Relaxed structures from a DFT study of Al in place of Hf at the 180° domain wall on (110) in polar orthorhombic (Pca21) HfO2

They can include metastable forms and reference structures, such as a clean host or a free molecule. Learned potentials proposed many of the starting structures, and made any amorphous part.

The defect with the wall at one place (AlHf71O144, charge -1), relaxed in r2SCAN+rVV10:
216
Lattice="10.0866 0 0 5.0433 7.2485 0 -0.0003 -2.2164 32.4521" pbc="T T T"
O 2.246 2.003 0.069
O 7.29 2.003 0.069
Hf 7.677 3.917 0.713
Hf 12.72 3.917 0.714
Hf 2.431 0.137 0.834
Hf 7.475 0.137 0.834
O 4.591 2.909 1.028
O 9.634 2.909 1.028
O 6.321 5.59 1.014
O 11.365 5.59 1.014
O 8.839 5.636 1.114
O 13.882 5.636 1.114
O 3.766 0.58 2.437
O 8.809 0.58 2.436
O 7.004 3.279 2.521
O 12.048 3.28 2.521
O 1.248 0.601 2.625
O 6.292 0.601 2.625
Hf 5.05 6.065 2.741
Hf 10.094 6.065 2.741
Hf 5.079 2.305 2.893
Hf 10.122 2.305 2.892
O 4.441 4.238 3.413
O 9.484 4.238 3.413
O 6.938 5.731 3.767
O 11.98 5.731 3.767
Hf 2.55 0.446 4.313
Hf 7.593 0.446 4.313
Hf 7.607 3.941 4.443
Hf 12.651 3.942 4.445
O 3.815 2.109 4.616
O 8.858 2.109 4.615
O 9.431 6.649 4.644
O 14.474 6.649 4.644
O 6.337 2.233 4.7
O 11.381 2.233 4.7
O 1.87 -0.124 6.128
O 6.914 -0.126 6.129
O 3.823 4.295 6.103
O 8.866 4.295 6.101
O 6.344 4.405 6.211
O 11.388 4.403 6.212
Hf 5.078 2.578 6.372
Hf 10.121 2.577 6.37
Hf 5.077 6.078 6.491
Hf 10.121 6.077 6.49
O 4.397 0.77 6.996
O 9.44 0.77 6.996
O 6.923 2.266 7.414
O 11.962 2.266 7.42
Hf 7.601 4.216 7.94
Hf 12.646 4.215 7.944
Hf 2.559 0.468 8.073
Hf 7.602 0.468 8.072
O 8.86 5.891 8.202
O 13.904 5.891 8.207
O 4.394 3.164 8.285
O 9.437 3.164 8.281
O 6.335 6.012 8.309
O 11.379 6.01 8.31
O 3.825 0.811 9.721
O 8.867 0.811 9.722
O 6.908 3.656 9.75
O 1.305 0.933 9.837
O 6.348 0.929 9.829
O 11.962 3.662 9.761
Hf 10.128 6.348 9.994
Hf 5.087 6.351 9.996
Hf 5.077 2.598 10.13
Hf 10.129 2.605 10.119
O 9.436 4.55 10.601
O 4.399 4.552 10.619
O 6.934 6.049 11.022
O 11.966 6.044 11.041
Hf 2.565 0.741 11.576
Hf 7.601 0.743 11.569
Hf 7.597 4.236 11.684
Hf 12.66 4.241 11.709
O 3.818 2.418 11.829
O 8.867 2.416 11.822
O 4.406 -0.3 11.905
O 9.436 -0.31 11.91
O 6.34 2.523 11.928
O 11.388 2.54 11.931
O 8.89 4.595 13.309
O 1.863 0.177 13.386
O 6.917 0.175 13.393
O 3.849 4.568 13.368
O 6.356 4.729 13.398
O 11.418 4.718 13.452
Hf 10.147 2.875 13.617
Hf 5.093 -0.875 13.74
Hf 10.122 -0.863 13.75
Hf 5.11 2.866 13.667
O 4.421 1.073 14.252
O 9.462 1.092 14.264
O 7.018 2.594 14.568
O 12.034 2.582 14.616
Hf 7.615 4.538 15.112
Hf 12.695 4.498 15.187
Hf 2.532 0.768 15.34
Hf 7.551 0.779 15.326
O 3.771 -1.029 15.392
O 8.809 -1.018 15.414
O 9.53 3.547 15.495
O 1.243 -1.006 15.593
O 6.291 -0.971 15.623
O 4.58 3.49 15.586
O 11.309 1.189 16.917
O 6.24 1.324 16.888
O 3.743 1.196 17.017
O 8.806 1.228 17.018
O 7.13 3.927 16.959
O 12.096 3.914 16.997
Hf 9.98 -0.611 17.225
Hf 4.918 -0.507 17.191
Al 5.452 3.089 17.209
Hf 10.153 2.912 17.324
O 4.769 4.707 17.887
O 9.754 4.828 17.942
O 2.856 -0.838 18.113
O 7.98 -0.845 18.114
Hf 2.513 1.104 18.723
Hf 7.499 1.089 18.721
Hf 12.831 4.483 18.828
Hf 7.737 4.553 18.852
O 6.32 2.825 19.024
O 5.614 0.038 19.052
O 10.623 0.044 19.067
O 8.864 2.744 19.065
O 11.383 2.788 19.123
O 3.79 2.724 19.162
O 8.216 0.445 20.544
O 6.418 4.97 20.47
O 11.47 4.961 20.463
O 3.177 0.415 20.555
Hf 5.116 3.21 20.697
O 8.933 5.002 20.654
O 13.984 5.009 20.655
Hf 10.169 3.223 20.757
Hf 5.101 -0.55 20.908
Hf 10.137 -0.539 20.915
O 5.756 1.397 21.41
O 10.786 1.397 21.449
O 3.251 2.889 21.841
O 8.293 2.89 21.808
Hf 7.62 4.844 22.325
Hf 12.678 4.845 22.316
Hf 2.576 1.094 22.446
Hf 7.612 1.099 22.442
O 6.359 -0.738 22.64
O 1.315 -0.74 22.651
O 3.843 -0.618 22.737
O 8.879 -0.609 22.734
O 5.797 3.795 22.67
O 10.836 3.806 22.677
O 6.37 1.442 24.136
O 11.416 1.448 24.142
O 3.85 1.554 24.245
O 8.891 1.559 24.24
O 8.31 4.276 24.16
O 13.354 4.284 24.162
Hf 5.108 -0.268 24.379
Hf 10.151 -0.263 24.379
Hf 5.106 3.236 24.486
Hf 10.152 3.233 24.502
O 5.78 5.178 25.035
O 10.824 5.176 25.037
O 3.265 -0.573 25.454
O 8.309 -0.57 25.454
Hf 2.591 1.373 25.952
Hf 7.631 1.373 25.95
Hf 7.627 4.869 26.071
Hf 12.674 4.871 26.072
O 6.362 3.043 26.231
O 11.407 3.043 26.239
O 5.797 0.324 26.321
O 10.84 0.325 26.321
O 3.842 3.154 26.341
O 8.887 3.153 26.341
O 6.372 5.214 27.747
O 11.416 5.215 27.749
O 3.278 0.799 27.803
O 8.321 0.801 27.802
O 8.894 5.338 27.831
O 13.938 5.339 27.831
Hf 5.101 3.506 27.995
Hf 10.145 3.507 27.998
Hf 5.115 -0.247 28.132
Hf 10.158 -0.246 28.131
O 5.771 1.718 28.681
O 10.813 1.718 28.683
O 8.268 3.21 29.034
O 13.311 3.21 29.034
Hf 7.629 5.143 29.55
Hf 12.673 5.143 29.551
Hf 2.614 1.384 29.7
Hf 7.657 1.384 29.7
O 1.372 -0.402 29.822
O 6.415 -0.401 29.822
O 5.704 4.168 29.925
O 10.748 4.168 29.926
O 3.898 -0.381 30.011
O 8.941 -0.381 30.011
O 3.868 1.811 31.333
O 8.911 1.811 31.333
O 6.385 1.857 31.433
O 11.429 1.857 31.433
O 8.116 4.538 31.418
O 13.16 4.538 31.418
Hf 5.233 0.062 31.608
Hf 10.276 0.062 31.608
Hf 5.03 3.531 31.728
Hf 10.074 3.531 31.728
O 0.375 -1.804 32.379
O 5.418 -1.804 32.38

The defect with the wall at one place (AlHf71O144, charge -1), relaxed in r2SCAN+rVV10:
216
Lattice="10.0866 0 0 5.0433 7.2485 0 -0.0003 -2.2164 32.4521" pbc="T T T"
O 2.25 2.003 0.066
O 7.293 2.003 0.066
Hf 7.68 3.915 0.714
Hf 12.723 3.915 0.714
Hf 2.433 0.136 0.833
Hf 7.476 0.136 0.833
O 4.593 2.906 1.027
O 9.637 2.906 1.026
O 6.323 5.589 1.013
O 11.367 5.589 1.013
O 8.841 5.635 1.111
O 13.884 5.635 1.111
O 3.765 0.576 2.437
O 8.808 0.576 2.437
O 7.002 3.275 2.52
O 12.046 3.276 2.52
O 1.247 0.596 2.626
O 6.291 0.596 2.626
Hf 5.049 6.06 2.742
Hf 10.092 6.06 2.742
Hf 5.076 2.3 2.893
Hf 10.12 2.3 2.892
O 4.437 4.233 3.412
O 9.48 4.233 3.412
O 6.933 5.725 3.768
O 11.976 5.725 3.768
Hf 2.546 0.44 4.315
Hf 7.589 0.44 4.315
Hf 7.602 3.935 4.445
Hf 12.646 3.935 4.446
O 3.81 2.103 4.616
O 8.853 2.103 4.614
O 9.425 6.642 4.644
O 14.468 6.641 4.644
O 6.332 2.228 4.701
O 11.376 2.228 4.7
O 1.859 -0.132 6.128
O 6.904 -0.134 6.129
O 3.815 4.286 6.106
O 8.858 4.286 6.103
O 6.337 4.396 6.215
O 11.38 4.395 6.215
Hf 5.07 2.569 6.375
Hf 10.112 2.568 6.371
Hf 5.067 6.068 6.493
Hf 10.112 6.068 6.491
O 4.385 0.761 6.995
O 9.428 0.761 6.995
O 6.911 2.256 7.419
O 11.951 2.257 7.423
Hf 7.589 4.204 7.949
Hf 12.634 4.204 7.951
Hf 2.546 0.457 8.073
Hf 7.59 0.458 8.074
O 8.847 5.881 8.202
O 13.892 5.88 8.208
O 4.383 3.154 8.29
O 9.425 3.153 8.282
O 6.323 6.002 8.312
O 11.368 6.001 8.313
O 3.811 0.8 9.717
O 8.855 0.797 9.72
O 1.289 0.92 9.839
O 6.331 0.919 9.838
O 6.892 3.64 9.759
O 11.944 3.651 9.766
Hf 5.069 6.336 9.999
Hf 10.11 6.333 9.995
Hf 5.062 2.589 10.138
Hf 10.109 2.595 10.123
O 4.375 4.539 10.624
O 9.408 4.536 10.601
O 6.902 6.027 11.034
O 11.936 6.025 11.052
Hf 2.547 0.732 11.567
Hf 7.584 0.733 11.569
Hf 7.577 4.226 11.705
Hf 12.642 4.229 11.72
O 3.796 2.407 11.835
O 8.845 2.399 11.821
O 4.373 -0.324 11.897
O 9.406 -0.337 11.911
O 11.364 2.537 11.938
O 6.311 2.527 11.954
O 8.872 4.556 13.319
O 1.827 0.176 13.357
O 6.899 0.182 13.377
O 3.832 4.546 13.396
O 6.34 4.713 13.463
O 11.406 4.693 13.48
Hf 10.122 2.86 13.626
Hf 5.082 -0.902 13.726
Hf 5.079 2.852 13.697
Hf 10.103 -0.872 13.754
O 4.377 1.047 14.223
O 9.411 1.072 14.244
O 6.938 2.578 14.631
O 11.968 2.568 14.659
Hf 7.59 4.518 15.186
Hf 12.687 4.481 15.23
Hf 2.54 0.753 15.307
Hf 7.547 0.781 15.327
O 8.858 6.148 15.382
O 8.843 -1.049 15.462
O 9.426 3.464 15.528
O 1.279 -0.942 15.565
O 6.329 -0.932 15.555
O 4.42 3.39 15.664
O 3.692 0.898 16.951
O 8.79 1.144 16.963
O 11.324 1.266 17.032
O 6.192 1.361 17.041
O 6.885 3.964 17
O 11.891 3.979 17.012
Hf 5.071 -0.574 17.204
Hf 10.096 -0.578 17.242
Hf 10.079 2.913 17.364
Al 5.233 3.109 17.361
O 4.458 4.847 17.861
O 9.408 4.883 17.871
O 6.985 -0.852 18.208
O 1.844 -0.872 18.283
Hf 2.588 1.084 18.715
Hf 7.511 1.104 18.724
O 3.815 2.756 18.902
Hf 12.66 4.535 18.863
Hf 7.555 4.568 18.898
O 8.799 2.757 19.048
O 4.495 0.064 19.148
O 9.474 0.09 19.135
O 6.265 2.84 19.161
O 11.342 2.788 19.208
O 11.383 4.981 20.514
O 2.081 0.448 20.607
O 7.085 0.49 20.615
O 6.328 4.965 20.559
O 8.853 5.014 20.637
O 13.907 5.008 20.613
Hf 4.948 3.21 20.753
Hf 10.012 3.224 20.797
Hf 5.162 -0.562 20.926
Hf 10.223 -0.545 20.89
O 4.747 1.357 21.579
O 9.834 1.358 21.587
O 7.963 2.946 21.733
O 12.969 2.946 21.682
Hf 12.614 4.86 22.331
Hf 7.558 4.857 22.351
Hf 2.72 1.079 22.455
Hf 7.774 1.078 22.465
O 8.928 -0.719 22.644
O 3.877 -0.721 22.674
O 5.598 3.829 22.664
O 10.654 3.861 22.677
O 1.364 -0.668 22.768
O 6.412 -0.674 22.767
O 6.441 1.514 24.091
O 11.483 1.523 24.093
O 8.234 4.214 24.173
O 13.274 4.215 24.158
O 3.911 1.539 24.272
O 8.956 1.539 24.275
Hf 5.148 -0.243 24.373
Hf 10.194 -0.242 24.369
Hf 5.119 3.243 24.517
Hf 10.164 3.246 24.526
O 5.75 5.178 25.062
O 10.79 5.18 25.073
O 3.258 -0.573 25.421
O 8.3 -0.574 25.411
Hf 2.608 1.386 25.944
Hf 7.65 1.386 25.946
Hf 7.634 4.877 26.07
Hf 12.677 4.878 26.066
O 5.812 0.343 26.3
O 10.855 0.34 26.297
O 6.379 3.044 26.265
O 11.422 3.044 26.267
O 3.855 3.162 26.343
O 8.9 3.159 26.348
O 6.381 5.23 27.749
O 11.427 5.231 27.749
O 3.287 0.801 27.794
O 8.329 0.799 27.792
O 8.905 5.345 27.827
O 13.948 5.346 27.824
Hf 5.113 3.515 27.997
Hf 10.159 3.516 28
Hf 5.127 -0.239 28.125
Hf 10.171 -0.239 28.123
O 5.774 1.719 28.682
O 10.817 1.718 28.681
O 8.275 3.214 29.033
O 13.318 3.215 29.031
Hf 7.64 5.149 29.548
Hf 12.685 5.15 29.547
Hf 2.622 1.388 29.696
Hf 7.665 1.388 29.696
O 1.382 -0.398 29.819
O 6.425 -0.398 29.82
O 5.713 4.171 29.925
O 10.758 4.172 29.926
O 3.909 -0.376 30.002
O 8.953 -0.376 30.001
O 3.873 1.811 31.331
O 8.916 1.811 31.331
O 6.392 1.858 31.43
O 11.435 1.858 31.431
O 8.124 4.543 31.416
O 13.168 4.543 31.416
Hf 5.24 0.063 31.606
Hf 10.283 0.063 31.606
Hf 5.035 3.532 31.726
Hf 10.078 3.532 31.727
O 0.381 -1.804 32.377
O 5.424 -1.804 32.377
